Relaxed structures: Li2O

Biaxial strain was applied to Li2O in the (100) plane. Positive strain is tensile. The atoms and the rest of the lattice relaxed, so that the only stress is the imposed one.

Li2O (Pnma), -3% biaxial strain in the (100) plane, relaxed in HSE06 (VASP):
{"group": "Pnma", "cell": {"a": 5.102, "b": 2.993, "c": 5.64}, "sites": [["Li", "4c", 0.0197, 0.25, 0.8352], ["Li", "4c", 0.1441, 0.25, 0.4233], ["O", "4c", 0.2425, 0.75, 0.6049]]}

Li2O (Pnma), -3% biaxial strain in the (100) plane, relaxed in PBEsol (VASP):
{"group": "Pnma", "cell": {"a": 5.127, "b": 3.0, "c": 5.66}, "sites": [["Li", "4c", 0.0228, 0.25, 0.8346], ["Li", "4c", 0.1438, 0.25, 0.4241], ["O", "4c", 0.2416, 0.75, 0.6063]]}

Li2O (Pnma), -3% biaxial strain in the (100) plane, relaxed in r2SCAN (VASP):
{"group": "Pnma", "cell": {"a": 5.11, "b": 2.999, "c": 5.646}, "sites": [["Li", "4c", 0.0217, 0.25, 0.8346], ["Li", "4c", 0.1442, 0.25, 0.4232], ["O", "4c", 0.2424, 0.75, 0.605]]}

Li2O (Pnma), -1.5% biaxial strain in the (100) plane, relaxed in HSE06 (VASP):
{"group": "Pnma", "cell": {"a": 5.073, "b": 3.039, "c": 5.727}, "sites": [["Li", "4c", 0.0158, 0.25, 0.8378], ["Li", "4c", 0.1425, 0.25, 0.4218], ["O", "4c", 0.2443, 0.75, 0.6024]]}

Li2O (Pnma), -1.5% biaxial strain in the (100) plane, relaxed in PBEsol (VASP):
{"group": "Pnma", "cell": {"a": 5.095, "b": 3.047, "c": 5.747}, "sites": [["Li", "4c", 0.0176, 0.25, 0.8371], ["Li", "4c", 0.1429, 0.25, 0.4225], ["O", "4c", 0.2437, 0.75, 0.6035]]}

Li2O (Pnma), -1.5% biaxial strain in the (100) plane, relaxed in r2SCAN (VASP):
{"group": "Pnma", "cell": {"a": 5.077, "b": 3.046, "c": 5.733}, "sites": [["Li", "4c", 0.0164, 0.25, 0.8374], ["Li", "4c", 0.1428, 0.25, 0.4212], ["O", "4c", 0.2446, 0.75, 0.6022]]}

Li2O (Pnma), +1.5% biaxial strain in the (100) plane, relaxed in HSE06 (VASP):
{"group": "Pnma", "cell": {"a": 5.024, "b": 3.132, "c": 5.901}, "sites": [["Li", "4c", 0.003, 0.25, 0.8459], ["Li", "4c", 0.1386, 0.25, 0.4172], ["O", "4c", 0.2487, 0.75, 0.596]]}

Li2O (Pnma), +1.5% biaxial strain in the (100) plane, relaxed in PBEsol (VASP):
{"group": "Pnma", "cell": {"a": 5.039, "b": 3.14, "c": 5.922}, "sites": [["Li", "4c", 0.0062, 0.25, 0.8438], ["Li", "4c", 0.1397, 0.25, 0.4182], ["O", "4c", 0.2481, 0.75, 0.5976]]}

Li2O (Pnma), +1.5% biaxial strain in the (100) plane, relaxed in r2SCAN (VASP):
{"group": "Pnma", "cell": {"a": 5.026, "b": 3.139, "c": 5.908}, "sites": [["Li", "4c", 0.0029, 0.25, 0.8454], ["Li", "4c", 0.1385, 0.25, 0.4166], ["O", "4c", 0.2487, 0.75, 0.5957]]}

Li2O (Pnma), +3% biaxial strain in the (100) plane, relaxed in HSE06 (VASP):
{"group": "Pnma", "cell": {"a": 5.003, "b": 3.178, "c": 5.989}, "sites": [["Li", "4c", 0.0037, 0.75, 0.1495], ["Li", "4c", 0.1365, 0.25, 0.4143], ["O", "4c", 0.2492, 0.25, 0.0927]]}

Li2O (Pnma), +3% biaxial strain in the (100) plane, relaxed in PBEsol (VASP):
{"group": "Pnma", "cell": {"a": 5.015, "b": 3.186, "c": 6.01}, "sites": [["Li", "4c", 0.0001, 0.75, 0.152], ["Li", "4c", 0.1374, 0.25, 0.4153], ["O", "4c", 0.2498, 0.25, 0.0944]]}

Li2O (Pnma), +3% biaxial strain in the (100) plane, relaxed in r2SCAN (VASP):
{"group": "Pnma", "cell": {"a": 4.996, "b": 3.185, "c": 5.995}, "sites": [["Li", "4c", 0.0009, 0.75, 0.1516], ["Li", "4c", 0.1376, 0.25, 0.4145], ["O", "4c", 0.2495, 0.25, 0.0937]]}

Li2O (Pnma), +3% biaxial strain in the (100) plane, other dimensions held, relaxed in HSE06 (VASP):
{"group": "Pnma", "cell": {"a": 5.045, "b": 3.178, "c": 5.989}, "sites": [["Li", "4c", 0.0038, 0.75, 0.1492], ["Li", "4c", 0.1362, 0.25, 0.4147], ["O", "4c", 0.2495, 0.25, 0.0926]]}

Li2O (Pnma), +3% biaxial strain in the (100) plane, other dimensions held, relaxed in PBEsol (VASP):
{"group": "Pnma", "cell": {"a": 5.065, "b": 3.186, "c": 6.01}, "sites": [["Li", "4c", 0.0001, 0.25, 0.8485], ["Li", "4c", 0.1372, 0.25, 0.4156], ["O", "4c", 0.2499, 0.75, 0.5942]]}

Li2O (Pnma), +3% biaxial strain in the (100) plane, other dimensions held, relaxed in r2SCAN (VASP):
{"group": "Pnma", "cell": {"a": 5.04, "b": 3.185, "c": 5.995}, "sites": [["Li", "4c", 0.0019, 0.75, 0.1511], ["Li", "4c", 0.1383, 0.25, 0.4141], ["O", "4c", 0.2495, 0.25, 0.0927]]}
